Relaxed structures from a DFT study of O on Se's site next to a vacancy of W in WSe2 (P63/mmc); 2H polytype, at the measured lattice

They can include metastable forms, forms that only their symmetry keeps from distorting, and reference structures, such as a clean host or a free molecule. Many lattices were held, and may come from another functional. Learned potentials proposed many of the starting structures, and made any amorphous part.

A supercell with the defect (1 O, 47 Se and 23 W atoms, net moment 2 μB), relaxed in r2SCAN:
71
Lattice="-9.846 5.6846 0 -9.846 -5.6846 0 3.282 0 12.96" pbc="T T T"
Se -8.196 -4.742 1.581
Se -13.121 -1.897 1.585
Se -9.838 -1.898 1.586
Se -6.556 -1.899 1.583
Se -3.27 -1.896 1.581
Se -14.757 0.947 1.583
Se -11.48 0.943 1.587
Se -8.195 0.943 1.582
Se -4.914 0.947 1.577
Se -1.634 0.943 1.583
Se -9.837 3.788 1.584
Se -6.559 3.788 1.575
W -6.554 -3.794 3.249
W -14.763 -0.951 3.248
W -4.912 -0.947 3.246
W -9.833 1.892 3.25
W -6.553 1.894 3.244
W -8.192 4.733 3.25
W -9.835 -3.793 3.25
W -11.48 -0.95 3.252
W -8.194 -0.948 3.25
W -1.63 -0.949 3.252
W -13.118 1.894 3.252
W -3.275 1.893 3.25
Se -8.196 -4.743 4.917
Se -13.126 -1.897 4.919
Se -9.837 -1.898 4.915
Se -6.554 -1.898 4.912
Se -3.276 -1.895 4.914
Se -14.761 0.941 4.917
Se -11.475 0.946 4.916
Se -8.19 0.947 4.917
Se -4.921 0.947 4.915
Se -1.635 0.947 4.916
Se -9.833 3.788 4.92
Se -6.556 3.781 4.918
Se -9.886 -3.78 8.03
Se -8.189 -0.958 8.038
Se -4.949 -0.954 8.05
Se -11.479 -0.911 8.012
Se -1.663 -0.923 8.019
Se -13.098 1.898 8.015
Se -6.567 -3.791 8.055
Se -14.859 -0.983 8.127
Se -9.698 1.919 8.077
Se -3.423 1.921 8.075
Se -8.116 4.715 8.134
O -6.57 1.587 8.684
W -8.23 -4.688 9.715
W -9.871 -1.883 9.698
W -6.573 -1.91 9.728
W -3.265 -1.904 9.698
W -13.137 -1.811 9.694
W -8.044 0.878 9.749
W -5.074 0.909 9.743
W -14.739 0.989 9.715
W -11.454 0.965 9.691
W -1.691 0.961 9.691
W -9.847 3.874 9.684
Se -14.815 -0.93 11.329
Se -9.757 1.927 11.32
Se -3.359 1.922 11.329
Se -8.164 4.764 11.311
Se -9.901 -3.771 11.369
Se -6.565 -3.797 11.389
Se -8.234 -0.987 11.4
Se -4.898 -0.979 11.384
Se -11.486 -0.909 11.379
Se -1.65 -0.919 11.369
Se -13.077 1.906 11.381
Se -6.56 1.802 11.539

A supercell with the defect (1 O, 47 Se and 23 W atoms, net moment 2 μB), relaxed in HSE06:
71
Lattice="-9.846 5.6846 0 -9.846 -5.6846 0 3.282 0 12.96" pbc="T T T"
Se -8.195 -4.74 1.593
Se -13.119 -1.896 1.597
Se -9.837 -1.896 1.598
Se -6.553 -1.897 1.594
Se -3.268 -1.896 1.593
Se -14.755 0.948 1.596
Se -11.478 0.944 1.598
Se -8.193 0.944 1.593
Se -4.912 0.948 1.591
Se -1.632 0.945 1.594
Se -9.835 3.789 1.594
Se -6.555 3.79 1.588
W -9.834 -3.792 3.249
W -6.552 -3.792 3.248
W -14.761 -0.949 3.248
W -8.191 -0.947 3.249
W -4.91 -0.946 3.246
W -1.628 -0.948 3.25
W -9.831 1.893 3.247
W -6.552 1.895 3.244
W -3.272 1.894 3.25
W -8.191 4.735 3.248
W -11.478 -0.949 3.252
W -13.116 1.895 3.252
Se -8.194 -4.742 4.903
Se -13.124 -1.896 4.906
Se -9.834 -1.896 4.901
Se -6.551 -1.896 4.899
Se -3.272 -1.893 4.901
Se -14.759 0.944 4.903
Se -11.472 0.948 4.904
Se -8.188 0.948 4.901
Se -4.918 0.948 4.901
Se -1.632 0.947 4.903
Se -9.831 3.789 4.904
Se -6.554 3.783 4.904
Se -9.892 -3.776 8.044
Se -11.474 -0.903 8.022
Se -1.67 -0.916 8.028
Se -13.095 1.901 8.03
Se -6.572 -3.793 8.069
Se -14.849 -0.972 8.145
Se -8.192 -0.97 8.05
Se -4.952 -0.968 8.06
Se -9.699 1.921 8.092
Se -3.428 1.924 8.089
Se -8.124 4.724 8.152
O -6.574 1.559 8.69
W -8.238 -4.68 9.719
W -9.877 -1.882 9.701
W -6.575 -1.916 9.732
W -3.263 -1.9 9.699
W -13.127 -1.801 9.691
W -8.048 0.862 9.748
W -5.08 0.89 9.742
W -14.737 1.002 9.719
W -11.451 0.966 9.693
W -1.696 0.964 9.691
W -9.858 3.883 9.683
Se -14.81 -0.92 11.314
Se -9.753 1.932 11.305
Se -3.369 1.927 11.312
Se -8.166 4.77 11.296
Se -9.911 -3.768 11.36
Se -6.569 -3.8 11.382
Se -8.238 -0.994 11.392
Se -4.898 -0.988 11.376
Se -11.485 -0.902 11.372
Se -1.655 -0.912 11.36
Se -13.073 1.91 11.371
Se -6.561 1.772 11.53

A supercell with the defect (1 O, 47 Se and 23 W atoms, net moment 2 μB), relaxed in PBEsol:
71
Lattice="-9.846 5.6846 0 -9.846 -5.6846 0 3.282 0 12.96" pbc="T T T"
Se -8.193 -4.743 1.573
Se -13.117 -1.898 1.576
Se -9.836 -1.899 1.577
Se -6.552 -1.9 1.574
Se -3.265 -1.896 1.574
Se -14.753 0.947 1.575
Se -11.477 0.943 1.578
Se -8.194 0.944 1.572
Se -4.91 0.946 1.57
Se -1.63 0.941 1.575
Se -9.834 3.788 1.576
Se -6.556 3.789 1.567
W -9.832 -3.794 3.246
W -6.55 -3.794 3.244
W -14.759 -0.951 3.242
W -11.476 -0.951 3.247
W -1.626 -0.95 3.25
W -8.19 -0.949 3.244
W -4.909 -0.949 3.242
W -13.115 1.894 3.249
W -9.831 1.892 3.245
W -6.55 1.894 3.238
W -3.27 1.892 3.246
W -8.189 4.733 3.245
Se -8.192 -4.744 4.917
Se -13.123 -1.897 4.918
Se -9.834 -1.898 4.914
Se -6.551 -1.898 4.911
Se -3.272 -1.896 4.916
Se -14.759 0.94 4.917
Se -11.473 0.945 4.916
Se -8.189 0.945 4.912
Se -4.916 0.946 4.911
Se -1.631 0.946 4.916
Se -9.829 3.787 4.92
Se -6.552 3.782 4.914
Se -9.884 -3.778 8.032
Se -8.193 -0.96 8.041
Se -11.485 -0.913 8.016
Se -1.67 -0.926 8.019
Se -13.104 1.9 8.014
Se -6.567 -3.785 8.053
Se -14.862 -0.97 8.125
Se -4.951 -0.953 8.055
Se -9.71 1.912 8.079
Se -3.41 1.915 8.071
Se -8.124 4.729 8.129
O -6.574 1.595 8.701
W -8.225 -4.681 9.719
W -9.872 -1.882 9.704
W -6.576 -1.909 9.736
W -3.271 -1.906 9.703
W -13.142 -1.827 9.699
W -5.061 0.921 9.746
W -14.743 0.989 9.72
W -11.463 0.966 9.696
W -1.689 0.96 9.694
W -9.852 3.87 9.685
W -8.046 0.88 9.753
Se -14.832 -0.944 11.321
Se -9.763 1.925 11.325
Se -3.349 1.915 11.343
Se -8.162 4.757 11.305
Se -9.899 -3.772 11.376
Se -6.564 -3.797 11.403
Se -8.237 -0.984 11.412
Se -4.902 -0.971 11.391
Se -11.492 -0.911 11.385
Se -1.653 -0.922 11.374
Se -13.083 1.907 11.392
Se -6.561 1.809 11.556

A supercell with the defect (1 O, 47 Se and 23 W atoms, net moment 2 μB), relaxed in RPBE:
71
Lattice="-9.846 5.6846 0 -9.846 -5.6846 0 3.282 0 12.96" pbc="T T T"
Se -8.196 -4.741 1.557
Se -13.12 -1.896 1.561
Se -9.837 -1.897 1.563
Se -6.555 -1.898 1.56
Se -3.268 -1.894 1.556
Se -14.756 0.948 1.56
Se -11.478 0.945 1.563
Se -8.196 0.945 1.558
Se -4.914 0.948 1.554
Se -1.633 0.943 1.559
Se -9.835 3.789 1.562
Se -6.559 3.79 1.552
W -6.553 -3.793 3.249
W -14.762 -0.95 3.248
W -4.911 -0.946 3.247
W -6.552 1.895 3.245
W -9.833 -3.792 3.251
W -11.479 -0.95 3.253
W -8.192 -0.946 3.251
W -1.628 -0.949 3.253
W -13.117 1.896 3.253
W -9.831 1.893 3.252
W -3.274 1.894 3.251
W -8.19 4.734 3.251
Se -8.195 -4.743 4.943
Se -13.126 -1.895 4.944
Se -9.836 -1.896 4.939
Se -6.552 -1.897 4.936
Se -3.274 -1.893 4.939
Se -14.76 0.942 4.941
Se -11.474 0.948 4.941
Se -8.187 0.949 4.943
Se -4.92 0.949 4.94
Se -1.633 0.948 4.94
Se -9.83 3.79 4.946
Se -6.555 3.781 4.943
Se -9.877 -3.786 8.009
Se -6.566 -3.789 8.026
Se -8.194 -0.955 8.015
Se -4.949 -0.951 8.027
Se -11.488 -0.921 7.994
Se -1.659 -0.932 7.997
Se -13.108 1.894 7.991
Se -9.714 1.911 8.05
Se -3.406 1.914 8.044
Se -14.883 -0.995 8.111
Se -8.098 4.705 8.12
O -6.571 1.619 8.666
W -8.217 -4.69 9.717
W -9.87 -1.886 9.7
W -6.574 -1.909 9.726
W -3.269 -1.907 9.698
W -13.147 -1.83 9.696
W -8.051 0.891 9.741
W -5.061 0.927 9.734
W -14.75 0.982 9.714
W -11.464 0.961 9.691
W -1.685 0.956 9.69
W -9.842 3.862 9.684
Se -14.84 -0.95 11.34
Se -9.767 1.919 11.342
Se -8.15 4.751 11.327
Se -9.893 -3.777 11.393
Se -6.562 -3.793 11.418
Se -8.233 -0.978 11.419
Se -4.901 -0.966 11.401
Se -11.494 -0.916 11.401
Se -1.647 -0.927 11.39
Se -13.088 1.903 11.405
Se -3.347 1.913 11.356
Se -6.56 1.828 11.552

A supercell with the defect (1 O, 79 Se and 39 W atoms, net moment 2 μB), relaxed in r2SCAN:
119
Lattice="6.564 -11.3692 0 3.282 0 12.96 -11.487 -8.5269 0" pbc="T T T"
Se -3.288 -18.954 1.572
Se -4.932 -16.111 1.574
Se -1.645 -16.11 1.575
Se -6.571 -13.269 1.578
Se -3.288 -13.267 1.579
Se -0.004 -13.268 1.579
Se 3.275 -13.27 1.58
Se -8.206 -10.426 1.575
Se -4.928 -10.427 1.582
Se -1.644 -10.429 1.58
Se 1.631 -10.426 1.577
Se 4.912 -10.427 1.576
Se -6.564 -7.584 1.574
Se -3.284 -7.586 1.582
Se -0.01 -7.584 1.575
Se 3.271 -7.586 1.577
Se -4.925 -4.745 1.577
Se -1.647 -4.745 1.579
Se 1.632 -4.744 1.578
Se -0.008 -1.902 1.576
W -4.931 -18.006 3.239
W -1.645 -18.007 3.239
W -6.574 -15.165 3.242
W -3.288 -15.164 3.241
W -0.004 -15.165 3.243
W -8.212 -12.322 3.241
W -4.929 -12.322 3.246
W -1.645 -12.321 3.247
W 1.635 -12.32 3.246
W 4.918 -12.321 3.244
W -9.851 -9.479 3.239
W -6.567 -9.478 3.245
W -3.283 -9.482 3.247
W -0.005 -9.479 3.245
W 3.272 -9.479 3.245
W -4.925 -6.639 3.245
W -1.643 -6.639 3.249
W 1.631 -6.639 3.245
W -3.286 -3.796 3.247
W -0.006 -3.796 3.245
Se -3.288 -18.953 4.903
Se -4.931 -16.112 4.905
Se -1.647 -16.113 4.906
Se -6.573 -13.27 4.907
Se -3.287 -13.271 4.909
Se -0.005 -13.271 4.91
Se 3.278 -13.268 4.911
Se -8.211 -10.426 4.906
Se -4.925 -10.427 4.913
Se -1.64 -10.428 4.916
Se 1.63 -10.426 4.915
Se 4.916 -10.425 4.909
Se -6.569 -7.584 4.909
Se -3.283 -7.586 4.917
Se -0.004 -7.59 4.917
Se 3.272 -7.583 4.914
Se -4.928 -4.744 4.911
Se -1.644 -4.745 4.915
Se 1.636 -4.745 4.912
Se -0.003 -1.898 4.908
Se -1.637 -17.995 8.042
Se -3.282 -15.161 8.04
Se 3.288 -15.158 8.036
Se -4.898 -12.295 8.037
Se 4.909 -12.289 8.037
Se -6.516 -9.46 8.035
Se 6.529 -9.462 8.035
Se -4.901 -6.62 8.038
Se 4.917 -6.607 8.033
Se 0.007 -3.762 8.045
Se 3.298 -3.766 8.031
Se 1.652 -0.925 8.038
Se 0.008 -15.166 8.051
Se -1.61 -12.338 8.051
Se 1.621 -12.332 8.051
Se -3.119 -9.458 8.084
Se 3.126 -9.448 8.083
Se -1.519 -6.668 8.134
Se 1.537 -6.655 8.134
O 0.003 -9.794 8.69
W -1.64 -16.108 9.712
W 1.656 -16.108 9.715
W -3.284 -13.272 9.71
W 0.007 -13.29 9.735
W 3.293 -13.264 9.711
W -4.864 -10.401 9.699
W 4.873 -10.396 9.698
W 8.194 -10.402 9.701
W -6.545 -7.572 9.705
W 6.552 -7.572 9.703
W -3.235 -7.511 9.704
W 3.252 -7.497 9.701
W -1.63 -4.69 9.72
W 1.653 -4.674 9.717
W 4.935 -4.715 9.703
W 0.001 -1.865 9.704
W 3.311 -1.867 9.7
W -1.478 -10.488 9.757
W 1.488 -10.482 9.758
Se -3.185 -9.458 11.339
Se 3.197 -9.444 11.336
Se -1.562 -6.613 11.335
Se 1.584 -6.593 11.332
Se -1.64 -18.003 11.371
Se -3.291 -15.166 11.375
Se 0.005 -15.184 11.392
Se 3.287 -15.15 11.392
Se -1.654 -12.366 11.405
Se 1.664 -12.36 11.405
Se -4.908 -12.291 11.369
Se 4.919 -12.282 11.37
Se -6.52 -9.462 11.365
Se 6.532 -9.464 11.364
Se -4.901 -6.627 11.383
Se 4.918 -6.604 11.376
Se 3.309 -3.751 11.378
Se 0.01 -3.746 11.383
Se 1.656 -0.923 11.365
Se 0.005 -9.572 11.546
